Relaxed structures from a DFT study of the aqueous cleavage of the Si-O bond of Si(OSi(OH)3)F2-OSi(OH)3 (a cluster model of SiO2) by OH⁻; 3 further explicit waters

They can include metastable forms and fragments. Learned potentials proposed many of the starting structures.

The reactants' complex (2 F, 13 H, 12 O and 3 Si atoms, charge -1, singlet), relaxed in B3LYP-D4 in a continuum of water:
30
pbc="F F F"
O 0.17 -1.361 -1.513
Si -0.929 -0.421 -2.168
O -0.464 0.381 -3.52
O -2.314 -1.171 -2.653
O -1.4 0.744 -1.055
Si -0.938 1.725 0.108
F -0.584 3.165 -0.489
F -2.18 2.001 1.076
O 0.315 1.227 0.968
Si 1.121 -0.098 1.566
O 1.11 -0.042 3.186
O 0.339 -1.417 1.011
O 2.676 -0.019 1.095
O 2.648 -0.497 -1.565
O -1.43 0.043 4.074
O 1.847 1.735 -2.962
O -2.276 -1.435 1.916
H 1.729 -0.913 -1.622
H 0.351 0.932 -3.408
H -2.679 -1.849 -2.066
H 0.209 0.02 3.606
H 0.241 -1.462 -0.022
H 2.824 -0.193 0.128
H 3.262 -1.126 -1.97
H -1.797 0.937 4.001
H -1.858 -0.473 3.345
H 1.691 2.445 -2.321
H 2.268 1.007 -2.444
H -1.367 -1.559 1.553
H -2.583 -2.325 2.145

The products' complex (2 F, 13 H, 12 O and 3 Si atoms, charge -1, singlet), relaxed in B3LYP-D4 in a continuum of water:
30
pbc="F F F"
O -1.774 0.135 -0.425
Si -1.415 1.715 -0.646
O -0.647 2.373 0.622
O -2.75 2.651 -0.802
O -0.562 1.769 -2.028
Si 0.765 1.523 -2.926
F 1.032 2.938 -3.669
F 0.257 0.607 -4.163
O 1.904 -0.652 -0.308
Si 1.102 -2.05 -0.569
O 1.947 -3.129 -1.475
O 0.805 -2.744 0.881
O -0.236 -1.81 -1.476
O 2.04 0.967 -2.219
O -2.543 -0.765 1.927
O 1.316 0.946 1.742
O -0.021 -1.097 2.896
H -2.114 -0.175 0.467
H 0.105 1.881 1.049
H -3.345 2.484 -1.548
H 2.782 -3.467 -1.119
H 0.513 -2.18 1.64
H -0.859 -1.116 -1.143
H 1.972 0.015 -1.108
H -3.034 -0.112 2.449
H -1.675 -0.872 2.39
H 2.095 1.405 2.089
H 1.635 0.366 0.996
H 0.203 -1.318 3.812
H 0.503 -0.29 2.663

An intermediate (2 F, 13 H, 12 O and 3 Si atoms, charge -1, singlet), relaxed in B3LYP-D4 in a continuum of water:
30
pbc="F F F"
O 1.162 -1.844 0.142
Si 1.725 -0.917 -1.1
O 3.244 -1.325 -1.563
O 0.821 -1.242 -2.41
O 1.715 0.635 -0.642
Si 0.913 1.727 0.323
F -0.18 2.115 -0.99
F 2.017 1.436 1.629
O -0.332 1.133 1.244
Si -1.683 0.254 1.356
O -1.437 -1.207 0.636
O -3.002 0.939 0.695
O -2.106 0.092 2.932
O -2.578 1.291 -1.959
O 1.382 3.325 0.382
O -1.867 -1.403 -2.072
O 2.062 -1.1 2.54
H 1.548 -1.663 1.046
H 3.987 -0.989 -1.04
H -0.164 -1.318 -2.325
H -0.505 -1.525 0.536
H -2.966 1.1 -0.285
H -1.44 -0.234 3.554
H -1.684 1.644 -1.77
H 0.931 3.877 -0.273
H -2.417 0.349 -2.186
H -1.889 -1.463 -1.088
H -2.34 -2.18 -2.405
H 2.115 -0.14 2.336
H 2.969 -1.367 2.756
